Relaxed structures from a DFT study of Pd on Rh's site at the 1/2⟨110⟩ edge dislocation in Rh (Fm-3m)

They can include metastable forms and reference structures, such as a clean host or a free molecule. Learned potentials proposed many of the starting structures, and made any amorphous part.

The defect in the dipole's cell (PdRh743), relaxed in PBEsol with the first 500 atoms held:
744
Lattice="41.6992 0 0 0.0692 26.1953 2.3156 0 0 9.2623" pbc="T T T"
Rh 16.78 1.034 0.742
Rh 36.153 1.019 0.745
Rh 14 1.176 0.719
Rh 38.925 1.153 0.724
Rh 0.006 1.285 0.7
Rh 11.214 1.309 0.691
Rh 2.791 1.379 0.671
Rh 5.601 1.407 0.656
Rh 8.422 1.389 0.664
Rh 30.493 7.317 0.715
Rh 33.156 7.396 0.716
Rh 35.806 7.503 0.72
Rh 38.43 7.634 0.739
Rh 25.084 0.738 0.801
Rh 27.861 0.737 0.801
Rh 22.314 0.795 0.788
Rh 30.628 0.792 0.788
Rh 19.55 0.901 0.766
Rh 33.389 0.894 0.767
Rh 14.578 7.658 0.751
Rh 12.017 7.824 0.811
Rh 41.007 7.792 0.788
Rh 1.848 7.905 0.868
Rh 4.384 7.889 0.949
Rh 9.481 7.899 0.9
Rh 6.939 7.875 0.963
Rh 7.033 3.547 1.344
Rh 12.718 3.399 1.441
Rh 1.308 3.503 1.411
Rh 9.903 3.521 1.391
Rh 4.162 3.551 1.354
Rh 23.738 2.932 1.529
Rh 26.478 2.904 1.532
Rh 29.216 2.93 1.529
Rh 20.998 3.008 1.517
Rh 31.953 3.004 1.519
Rh 18.252 3.119 1.499
Rh 34.696 3.109 1.502
Rh 37.447 3.234 1.481
Rh 15.493 3.253 1.474
Rh 40.213 3.371 1.452
Rh 31.776 9.541 1.483
Rh 34.407 9.638 1.492
Rh 37.022 9.764 1.509
Rh 13.395 9.936 1.548
Rh 39.62 9.91 1.537
Rh 34.248 16.243 1.51
Rh 36.844 16.389 1.54
Rh 0.509 10.043 1.577
Rh 3.093 10.103 1.615
Rh 5.663 10.103 1.632
Rh 8.229 10.099 1.623
Rh 10.809 10.058 1.59
Rh 39.457 16.518 1.558
Rh 0.388 16.619 1.567
Rh 10.941 16.633 1.568
Rh 3.026 16.684 1.574
Rh 5.665 16.708 1.577
Rh 8.304 16.691 1.575
Rh 5.607 5.671 1.94
Rh 2.731 5.662 2.002
Rh 8.459 5.662 1.965
Rh 11.401 5.601 2.108
Rh 16.992 5.339 2.244
Rh 35.967 5.327 2.25
Rh 14.24 5.472 2.208
Rh 38.702 5.452 2.223
Rh 41.498 5.583 2.156
Rh 7.062 25.436 2.25
Rh 22.426 5.138 2.272
Rh 25.132 5.09 2.277
Rh 27.836 5.09 2.277
Rh 30.541 5.136 2.273
Rh 19.714 5.225 2.262
Rh 33.25 5.219 2.264
Rh 33.052 11.78 2.257
Rh 35.662 11.901 2.276
Rh 38.263 12.043 2.299
Rh 12.157 12.201 2.336
Rh 40.862 12.181 2.328
Rh 35.438 18.519 2.309
Rh 38.056 18.652 2.33
Rh 1.667 18.846 2.336
Rh 40.704 18.763 2.335
Rh 4.334 18.893 2.336
Rh 7.002 18.897 2.336
Rh 9.669 18.858 2.336
Rh 34.92 25 2.33
Rh 37.693 25.135 2.309
Rh 15.367 25.154 2.306
Rh 12.598 25.284 2.283
Rh 40.458 25.262 2.287
Rh 1.52 25.368 2.266
Rh 4.286 25.429 2.251
Rh 9.834 25.385 2.261
Rh 1.765 12.274 2.36
Rh 4.365 12.309 2.383
Rh 6.959 12.308 2.386
Rh 9.555 12.281 2.368
Rh 29.353 24.784 2.384
Rh 32.139 24.871 2.355
Rh 15.391 1.105 3.046
Rh 37.538 1.086 3.05
Rh 12.607 1.247 3.021
Rh 40.314 1.221 3.028
Rh 1.398 1.339 3
Rh 4.191 1.401 2.976
Rh 7.014 1.404 2.972
Rh 9.82 1.358 2.991
Rh 29.16 7.291 3.031
Rh 31.826 7.352 3.031
Rh 34.484 7.447 3.033
Rh 15.878 7.583 3.05
Rh 37.122 7.566 3.042
Rh 34.305 14.039 3.05
Rh 26.473 0.73 3.118
Rh 20.932 0.843 3.093
Rh 23.698 0.76 3.112
Rh 29.246 0.758 3.112
Rh 32.009 0.839 3.093
Rh 18.166 0.966 3.069
Rh 34.77 0.955 3.071
Rh 13.291 7.742 3.093
Rh 39.725 7.71 3.074
Rh 0.58 7.864 3.14
Rh 36.904 14.182 3.078
Rh 39.507 14.319 3.099
Rh 0.423 14.427 3.116
Rh 10.9 14.44 3.12
Rh 3.044 14.491 3.131
Rh 5.663 14.512 3.139
Rh 8.281 14.496 3.134
Rh 36.52 20.767 3.131
Rh 39.245 20.887 3.111
Rh 0.26 20.987 3.099
Rh 11.084 21.003 3.098
Rh 2.967 21.057 3.092
Rh 5.671 21.086 3.089
Rh 8.376 21.067 3.091
Rh 3.115 7.908 3.229
Rh 10.748 7.88 3.169
Rh 33.753 20.635 3.176
Rh 5.66 7.875 3.282
Rh 8.213 7.888 3.255
Rh 2.727 3.541 3.696
Rh 5.598 3.55 3.658
Rh 8.47 3.543 3.677
Rh 11.318 3.47 3.736
Rh 25.108 2.911 3.847
Rh 27.847 2.91 3.847
Rh 22.369 2.965 3.84
Rh 30.584 2.962 3.841
Rh 19.627 3.06 3.824
Rh 33.324 3.054 3.827
Rh 16.875 3.184 3.803
Rh 36.07 3.17 3.808
Rh 14.108 3.325 3.774
Rh 38.828 3.302 3.783
Rh 41.604 3.441 3.75
Rh 33.093 9.586 3.803
Rh 35.717 9.698 3.815
Rh 38.323 9.835 3.837
Rh 35.545 16.317 3.842
Rh 1.567 23.199 3.843
Rh 9.782 23.215 3.841
Rh 4.304 23.256 3.836
Rh 7.043 23.263 3.835
Rh 12.102 10.006 3.884
Rh 40.914 9.983 3.872
Rh 1.802 10.084 3.913
Rh 4.38 10.106 3.942
Rh 6.945 10.101 3.946
Rh 9.517 10.087 3.924
Rh 38.149 16.457 3.866
Rh 40.77 16.573 3.879
Rh 1.706 16.656 3.886
Rh 4.346 16.701 3.892
Rh 6.985 16.704 3.892
Rh 9.623 16.667 3.887
Rh 32.239 22.713 3.938
Rh 35.018 22.852 3.903
Rh 37.778 22.985 3.877
Rh 12.524 23.124 3.856
Rh 40.526 23.104 3.858
Rh 9.921 5.642 4.338
Rh 4.181 5.672 4.271
Rh 7.027 5.668 4.258
Rh 1.252 5.631 4.398
Rh 15.623 5.404 4.545
Rh 12.839 5.542 4.488
Rh 40.089 5.519 4.515
Rh 23.779 5.109 4.591
Rh 26.484 5.084 4.593
Rh 29.188 5.107 4.591
Rh 21.071 5.178 4.583
Rh 31.895 5.173 4.585
Rh 18.355 5.279 4.57
Rh 34.607 5.27 4.573
Rh 37.33 5.388 4.554
Rh 34.359 11.836 4.581
Rh 36.964 11.971 4.602
Rh 39.562 12.115 4.629
Rh 34.145 18.441 4.602
Rh 36.742 18.589 4.638
Rh 39.378 18.711 4.65
Rh 16.755 25.083 4.633
Rh 36.308 25.068 4.635
Rh 13.981 25.221 4.61
Rh 39.076 25.2 4.614
Rh 0.14 25.319 4.592
Rh 11.216 25.34 4.587
Rh 2.901 25.405 4.573
Rh 5.673 25.44 4.565
Rh 8.449 25.417 4.569
Rh 0.464 12.235 4.659
Rh 10.856 12.248 4.668
Rh 3.066 12.298 4.689
Rh 5.662 12.311 4.703
Rh 8.256 12.3 4.695
Rh 0.334 18.808 4.651
Rh 11.001 18.823 4.651
Rh 3 18.874 4.652
Rh 5.669 18.9 4.652
Rh 8.336 18.883 4.652
Rh 30.748 24.82 4.686
Rh 33.53 24.933 4.658
Rh 0.006 1.285 5.331
Rh 11.214 1.309 5.322
Rh 2.791 1.379 5.302
Rh 5.601 1.407 5.287
Rh 8.422 1.389 5.295
Rh 30.493 7.317 5.347
Rh 33.156 7.396 5.347
Rh 25.084 0.738 5.432
Rh 27.861 0.737 5.432
Rh 22.314 0.795 5.419
Rh 30.628 0.792 5.419
Rh 19.55 0.901 5.397
Rh 33.389 0.894 5.398
Rh 16.78 1.034 5.373
Rh 36.153 1.019 5.376
Rh 14 1.176 5.35
Rh 38.925 1.153 5.355
Rh 35.806 7.503 5.351
Rh 38.43 7.634 5.37
Rh 14.578 7.658 5.382
Rh 12.017 7.824 5.443
Rh 41.007 7.792 5.419
Rh 35.604 14.11 5.38
Rh 38.204 14.253 5.405
Rh 40.813 14.378 5.423
Rh 1.733 14.465 5.44
Rh 9.59 14.474 5.443
Rh 37.885 20.829 5.435
Rh 40.603 20.94 5.42
Rh 1.614 21.026 5.41
Rh 9.729 21.04 5.409
Rh 12.44 20.958 5.419
Rh 4.32 21.077 5.406
Rh 7.023 21.083 5.405
Rh 1.848 7.905 5.5
Rh 9.481 7.899 5.531
Rh 4.354 14.506 5.452
Rh 6.972 14.509 5.454
Rh 35.145 20.702 5.464
Rh 4.384 7.889 5.58
Rh 6.939 7.875 5.594
Rh 1.308 3.503 6.042
Rh 7.033 3.547 5.975
Rh 9.903 3.521 6.022
Rh 4.162 3.551 5.985
Rh 20.998 3.008 6.148
Rh 18.252 3.119 6.13
Rh 34.696 3.109 6.133
Rh 37.447 3.234 6.112
Rh 15.493 3.252 6.105
Rh 12.718 3.399 6.072
Rh 40.213 3.371 6.083
Rh 31.776 9.541 6.114
Rh 34.407 9.638 6.123
Rh 37.022 9.764 6.14
Rh 34.248 16.243 6.141
Rh 5.673 23.266 6.15
Rh 23.738 2.932 6.16
Rh 26.478 2.904 6.163
Rh 29.216 2.93 6.161
Rh 31.953 3.004 6.15
Rh 13.395 9.936 6.179
Rh 39.62 9.91 6.169
Rh 0.509 10.043 6.208
Rh 3.093 10.103 6.246
Rh 10.809 10.058 6.221
Rh 36.844 16.389 6.171
Rh 39.457 16.518 6.189
Rh 0.388 16.619 6.198
Rh 10.941 16.633 6.199
Rh 3.026 16.684 6.205
Rh 5.665 16.708 6.208
Rh 8.304 16.691 6.206
Rh 33.633 22.782 6.235
Rh 36.4 22.92 6.205
Rh 39.153 23.047 6.183
Rh 13.897 23.066 6.181
Rh 0.198 23.155 6.166
Rh 2.935 23.233 6.154
Rh 8.413 23.245 6.153
Rh 11.152 23.174 6.163
Rh 5.663 10.103 6.263
Rh 8.229 10.099 6.254
Rh 2.731 5.662 6.633
Rh 5.607 5.671 6.571
Rh 8.459 5.662 6.597
Rh 11.401 5.601 6.739
Rh 14.24 5.472 6.839
Rh 41.498 5.583 6.787
Rh 22.426 5.138 6.903
Rh 25.132 5.09 6.908
Rh 27.836 5.09 6.908
Rh 30.541 5.136 6.904
Rh 19.714 5.225 6.893
Rh 33.25 5.219 6.895
Rh 16.992 5.339 6.875
Rh 35.967 5.327 6.881
Rh 38.702 5.452 6.854
Rh 33.052 11.78 6.888
Rh 35.662 11.901 6.907
Rh 38.263 12.043 6.93
Rh 35.438 18.519 6.94
Rh 37.693 25.135 6.94
Rh 15.367 25.154 6.937
Rh 12.598 25.284 6.914
Rh 40.458 25.262 6.919
Rh 1.52 25.368 6.897
Rh 4.286 25.429 6.883
Rh 7.062 25.436 6.881
Rh 9.834 25.385 6.892
Rh 12.157 12.201 6.967
Rh 40.862 12.181 6.959
Rh 1.765 12.274 6.991
Rh 4.365 12.309 7.014
Rh 6.959 12.308 7.017
Rh 9.555 12.281 6.999
Rh 38.056 18.652 6.961
Rh 1.667 18.846 6.967
Rh 40.704 18.763 6.967
Rh 4.334 18.893 6.967
Rh 7.002 18.897 6.967
Rh 9.669 18.858 6.967
Rh 29.353 24.784 7.015
Rh 32.139 24.871 6.986
Rh 34.92 25 6.961
Rh 1.398 1.339 7.631
Rh 4.191 1.401 7.607
Rh 7.014 1.404 7.603
Rh 9.82 1.358 7.622
Rh 26.473 0.73 7.749
Rh 20.932 0.843 7.724
Rh 23.698 0.76 7.743
Rh 29.246 0.758 7.742
Rh 32.009 0.839 7.724
Rh 18.166 0.966 7.7
Rh 34.77 0.955 7.702
Rh 15.391 1.105 7.677
Rh 37.538 1.086 7.681
Rh 12.607 1.247 7.652
Rh 40.314 1.221 7.659
Rh 29.16 7.291 7.662
Rh 31.826 7.352 7.662
Rh 34.484 7.447 7.663
Rh 15.878 7.583 7.681
Rh 37.122 7.566 7.673
Rh 13.291 7.742 7.723
Rh 39.725 7.71 7.705
Rh 34.305 14.039 7.682
Rh 36.904 14.182 7.709
Rh 39.507 14.319 7.73
Rh 0.423 14.427 7.747
Rh 39.245 20.887 7.742
Rh 0.26 20.987 7.73
Rh 11.084 21.003 7.729
Rh 2.967 21.057 7.723
Rh 5.671 21.086 7.721
Rh 8.376 21.067 7.722
Rh 0.58 7.864 7.771
Rh 10.748 7.88 7.8
Rh 10.9 14.44 7.751
Rh 3.044 14.491 7.762
Rh 5.663 14.512 7.77
Rh 8.281 14.496 7.765
Rh 33.753 20.635 7.808
Rh 36.52 20.767 7.763
Rh 3.115 7.909 7.86
Rh 5.66 7.875 7.913
Rh 8.213 7.888 7.885
Rh 2.727 3.541 8.327
Rh 5.598 3.55 8.288
Rh 8.47 3.543 8.308
Rh 16.874 3.183 8.434
Rh 36.07 3.17 8.439
Rh 14.108 3.325 8.405
Rh 38.828 3.302 8.414
Rh 41.604 3.441 8.381
Rh 11.318 3.469 8.366
Rh 33.093 9.586 8.434
Rh 35.717 9.698 8.446
Rh 25.108 2.911 8.478
Rh 27.847 2.91 8.478
Rh 22.369 2.965 8.471
Rh 30.584 2.962 8.472
Rh 19.627 3.06 8.455
Rh 33.324 3.054 8.457
Rh 38.323 9.835 8.468
Rh 12.102 10.006 8.515
Rh 40.914 9.983 8.503
Rh 1.802 10.084 8.544
Rh 35.545 16.317 8.473
Rh 38.149 16.457 8.497
Rh 40.77 16.573 8.51
Rh 1.706 16.656 8.517
Rh 4.346 16.701 8.523
Rh 6.985 16.704 8.523
Rh 9.623 16.667 8.518
Rh 35.018 22.852 8.534
Rh 37.778 22.985 8.508
Rh 12.524 23.124 8.487
Rh 40.526 23.104 8.489
Rh 1.567 23.199 8.474
Rh 9.782 23.215 8.472
Rh 4.304 23.256 8.467
Rh 7.043 23.263 8.466
Rh 4.38 10.106 8.573
Rh 6.945 10.101 8.577
Rh 9.517 10.087 8.555
Rh 32.239 22.713 8.569
Rh 4.181 5.672 8.902
Rh 7.027 5.668 8.889
Rh 1.251 5.631 9.029
Rh 9.921 5.642 8.969
Rh 12.839 5.542 9.119
Rh 40.089 5.519 9.145
Rh 23.779 5.109 9.221
Rh 26.484 5.084 9.224
Rh 29.188 5.107 9.222
Rh 21.071 5.178 9.214
Rh 31.895 5.173 9.216
Rh 18.355 5.279 9.201
Rh 34.607 5.27 9.204
Rh 15.623 5.404 9.176
Rh 37.33 5.388 9.185
Rh 34.359 11.836 9.212
Rh 36.964 11.971 9.233
Rh 34.145 18.441 9.233
Rh 13.981 25.221 9.241
Rh 39.076 25.2 9.245
Rh 0.14 25.319 9.223
Rh 11.216 25.34 9.218
Rh 2.901 25.405 9.204
Rh 5.673 25.44 9.196
Rh 8.449 25.417 9.2
Rh 39.562 12.115 9.259
Rh 0.464 12.235 9.29
Rh 10.856 12.248 9.299
Rh 3.066 12.298 9.32
Rh 5.662 12.311 9.334
Rh 8.256 12.3 9.326
Rh 36.742 18.589 9.269
Rh 39.378 18.711 9.28
Rh 0.334 18.808 9.282
Rh 11.001 18.823 9.282
Rh 3 18.874 9.282
Rh 5.669 18.9 9.283
Rh 8.336 18.883 9.282
Rh 30.748 24.82 9.317
Rh 33.53 24.933 9.288
Rh 16.755 25.083 9.264
Rh 36.308 25.068 9.266
Rh 35.604 14.11 10.011
Rh 38.204 14.253 10.035
Rh 1.614 21.026 10.041
Rh 9.729 21.04 10.04
Rh 12.44 20.958 10.05
Rh 4.32 21.078 10.036
Rh 7.023 21.083 10.036
Rh 40.813 14.378 10.054
Rh 1.733 14.465 10.071
Rh 4.354 14.506 10.083
Rh 6.972 14.509 10.085
Rh 9.59 14.474 10.074
Rh 35.145 20.702 10.095
Rh 37.885 20.829 10.066
Rh 40.603 20.94 10.051
Rh 36.4 22.92 10.836
Rh 39.153 23.047 10.813
Rh 13.897 23.066 10.812
Rh 0.198 23.155 10.796
Rh 2.935 23.233 10.785
Rh 8.413 23.245 10.784
Rh 11.152 23.174 10.794
Rh 5.673 23.266 10.781
Rh 33.633 22.782 10.866
Rh 22.492 7.319 0.716
Rh 25.158 7.275 0.715
Rh 27.826 7.275 0.715
Rh 19.831 7.402 0.717
Rh 17.188 7.516 0.725
Rh 23.945 16.072 1.446
Rh 26.509 16.07 1.421
Rh 29.078 16.066 1.433
Rh 21.223 9.545 1.485
Rh 23.86 9.482 1.478
Rh 26.499 9.462 1.474
Rh 29.138 9.481 1.477
Rh 18.597 9.649 1.496
Rh 15.987 9.782 1.516
Rh 21.355 16.122 1.482
Rh 31.661 16.115 1.469
Rh 18.773 16.253 1.51
Rh 16.18 16.406 1.539
Rh 13.569 16.536 1.557
Rh 25.235 18.295 2.088
Rh 27.791 18.288 2.095
Rh 22.576 11.701 2.242
Rh 25.195 11.663 2.229
Rh 27.812 11.662 2.23
Rh 30.433 11.698 2.241
Rh 22.695 18.272 2.157
Rh 30.329 18.262 2.171
Rh 20.157 18.367 2.246
Rh 19.958 11.788 2.259
Rh 17.351 11.915 2.279
Rh 14.754 12.064 2.305
Rh 32.866 18.359 2.255
Rh 17.591 18.532 2.305
Rh 14.975 18.67 2.328
Rh 12.33 18.78 2.334
Rh 18.145 25.013 2.329
Rh 23.721 24.788 2.384
Rh 26.541 24.765 2.396
Rh 20.931 24.876 2.356
Rh 23.824 7.292 3.031
Rh 26.492 7.269 3.031
Rh 21.161 7.357 3.032
Rh 18.507 7.456 3.036
Rh 21.312 13.93 3.021
Rh 23.913 13.872 2.993
Rh 26.507 13.859 2.979
Rh 29.102 13.869 2.99
Rh 31.705 13.924 3.019
Rh 18.712 14.048 3.05
Rh 16.117 14.199 3.079
Rh 13.514 14.338 3.101
Rh 16.527 20.784 3.133
Rh 13.798 20.906 3.11
Rh 19.303 20.646 3.184
Rh 22.204 20.537 3.324
Rh 30.873 20.53 3.306
Rh 25.115 20.505 3.421
Rh 27.956 20.499 3.417
Rh 25.226 16.07 3.737
Rh 27.793 16.065 3.738
Rh 22.541 9.512 3.795
Rh 25.18 9.467 3.79
Rh 27.818 9.466 3.791
Rh 30.458 9.506 3.796
Rh 19.908 9.593 3.805
Rh 17.29 9.712 3.82
Rh 14.689 9.858 3.846
Rh 22.653 16.089 3.762
Rh 30.368 16.08 3.764
Rh 20.068 16.179 3.802
Rh 32.954 16.172 3.805
Rh 17.478 16.331 3.84
Rh 14.877 16.474 3.865
Rh 12.257 16.589 3.878
Rh 20.826 22.717 3.941
Rh 18.039 22.864 3.903
Rh 15.274 23.004 3.876
Rh 23.666 22.632 3.998
Rh 26.539 22.623 4.026
Rh 29.409 22.625 3.993
Rh 23.962 18.284 4.433
Rh 26.514 18.297 4.397
Rh 29.062 18.266 4.443
Rh 26.504 11.658 4.543
Rh 29.122 11.675 4.55
Rh 21.426 18.302 4.518
Rh 31.596 18.294 4.532
Rh 21.266 11.739 4.566
Rh 23.886 11.678 4.551
Rh 31.743 11.733 4.564
Rh 18.653 11.847 4.583
Rh 16.051 11.988 4.606
Rh 13.456 12.138 4.635
Rh 18.881 18.45 4.597
Rh 16.289 18.605 4.635
Rh 13.655 18.729 4.648
Rh 22.325 24.823 4.687
Rh 25.127 24.77 4.708
Rh 27.952 24.768 4.708
Rh 19.538 24.941 4.657
Rh 22.491 7.319 5.347
Rh 25.158 7.276 5.346
Rh 27.826 7.274 5.346
Rh 19.831 7.403 5.349
Rh 22.613 13.897 5.323
Rh 25.212 13.864 5.298
Rh 27.804 13.86 5.298
Rh 30.403 13.889 5.319
Rh 17.188 7.515 5.356
Rh 20.01 13.983 5.351
Rh 33.006 13.975 5.35
Rh 17.414 14.124 5.381
Rh 14.817 14.272 5.406
Rh 12.208 14.395 5.426
Rh 15.16 20.847 5.435
Rh 32.337 20.574 5.541
Rh 17.906 20.716 5.467
Rh 20.731 20.581 5.556
Rh 23.674 20.516 5.706
Rh 26.534 20.5 5.742
Rh 29.399 20.505 5.695
Rh 23.948 16.078 6.048
Rh 26.51 16.069 6.047
Rh 21.224 9.544 6.115
Rh 23.86 9.482 6.108
Rh 26.498 9.464 6.106
Rh 29.138 9.481 6.108
Rh 18.598 9.651 6.128
Rh 15.988 9.782 6.147
Rh 21.357 16.126 6.082
Rh 29.079 16.066 6.063
Rh 31.661 16.115 6.1
Rh 18.775 16.252 6.136
Rh 16.18 16.406 6.169
Rh 13.569 16.536 6.188
Rh 19.428 22.789 6.236
Rh 16.655 22.936 6.204
Rh 25.102 22.624 6.335
Rh 27.975 22.62 6.332
Rh 22.235 22.661 6.283
Rh 30.833 22.655 6.278
Rh 25.235 18.29 6.725
Rh 27.791 18.287 6.726
Rh 22.697 18.294 6.778
Rh 30.329 18.262 6.802
Rh 22.576 11.698 6.872
Rh 25.195 11.664 6.861
Rh 27.813 11.662 6.861
Rh 30.433 11.698 6.872
Rh 19.959 11.789 6.89
Rh 17.35 11.915 6.91
Rh 14.754 12.065 6.936
Rh 20.159 18.359 6.881
Rh 32.866 18.359 6.886
Rh 17.592 18.532 6.935
Rh 14.976 18.67 6.958
Rh 12.33 18.78 6.965
Rh 23.722 24.788 7.016
Rh 26.54 24.764 7.026
Rh 20.931 24.876 6.987
Rh 18.146 25.012 6.96
Rh 21.306 13.914 7.646
Rh 23.918 13.858 7.617
Rh 26.508 13.861 7.61
Rh 29.103 13.869 7.621
Rh 23.824 7.292 7.662
Rh 26.492 7.269 7.661
Rh 21.16 7.356 7.663
Rh 18.507 7.456 7.666
Rh 31.705 13.925 7.65
Rh 18.712 14.051 7.682
Rh 16.116 14.2 7.71
Rh 13.514 14.338 7.733
Rh 13.799 20.906 7.741
Rh 19.301 20.644 7.813
Rh 16.527 20.784 7.764
Rh 30.873 20.53 7.937
Rh 22.211 20.541 7.96
Rh 25.117 20.508 8.049
Rh 27.957 20.499 8.048
Rh 22.541 9.508 8.427
Rh 25.18 9.466 8.422
Rh 27.818 9.467 8.422
Rh 30.458 9.506 8.426
Rh 19.908 9.591 8.436
Pd 22.649 16.083 8.393
Rh 25.238 16.073 8.368
Rh 27.792 16.066 8.369
Rh 30.366 16.08 8.396
Rh 20.054 16.182 8.437
Rh 32.956 16.172 8.437
Rh 17.289 9.712 8.451
Rh 14.689 9.858 8.477
Rh 17.479 16.331 8.471
Rh 14.879 16.474 8.496
Rh 12.255 16.589 8.51
Rh 18.038 22.864 8.534
Rh 15.274 23.004 8.507
Rh 23.669 22.635 8.631
Rh 29.409 22.625 8.625
Rh 20.824 22.718 8.571
Rh 26.541 22.624 8.656
Rh 26.513 18.298 9.03
Rh 23.958 18.306 9.06
Rh 29.062 18.266 9.074
Rh 21.266 11.735 9.197
Rh 23.886 11.675 9.181
Rh 26.503 11.659 9.175
Rh 29.122 11.675 9.181
Rh 31.743 11.733 9.196
Rh 18.653 11.847 9.215
Rh 16.052 11.989 9.238
Rh 21.426 18.317 9.159
Rh 31.596 18.293 9.162
Rh 18.879 18.449 9.227
Rh 13.456 12.138 9.267
Rh 16.288 18.605 9.266
Rh 13.656 18.728 9.279
Rh 22.325 24.823 9.318
Rh 25.129 24.771 9.34
Rh 27.952 24.768 9.339
Rh 19.538 24.941 9.289
Rh 25.207 13.867 9.926
Rh 27.803 13.861 9.929
Rh 22.612 13.876 9.962
Rh 30.403 13.889 9.95
Rh 20.014 13.985 9.979
Rh 33.005 13.975 9.981
Rh 17.415 14.123 10.013
Rh 14.817 14.272 10.038
Rh 12.208 14.395 10.057
Rh 17.905 20.716 10.099
Rh 15.16 20.847 10.066
Rh 20.724 20.583 10.183
Rh 32.337 20.574 10.172
Rh 23.68 20.52 10.343
Rh 29.398 20.505 10.326
Rh 26.534 20.502 10.373
Rh 16.655 22.936 10.835
Rh 22.235 22.658 10.914
Rh 30.833 22.655 10.909
Rh 19.428 22.79 10.867
Rh 25.107 22.628 10.968
Rh 27.974 22.62 10.964
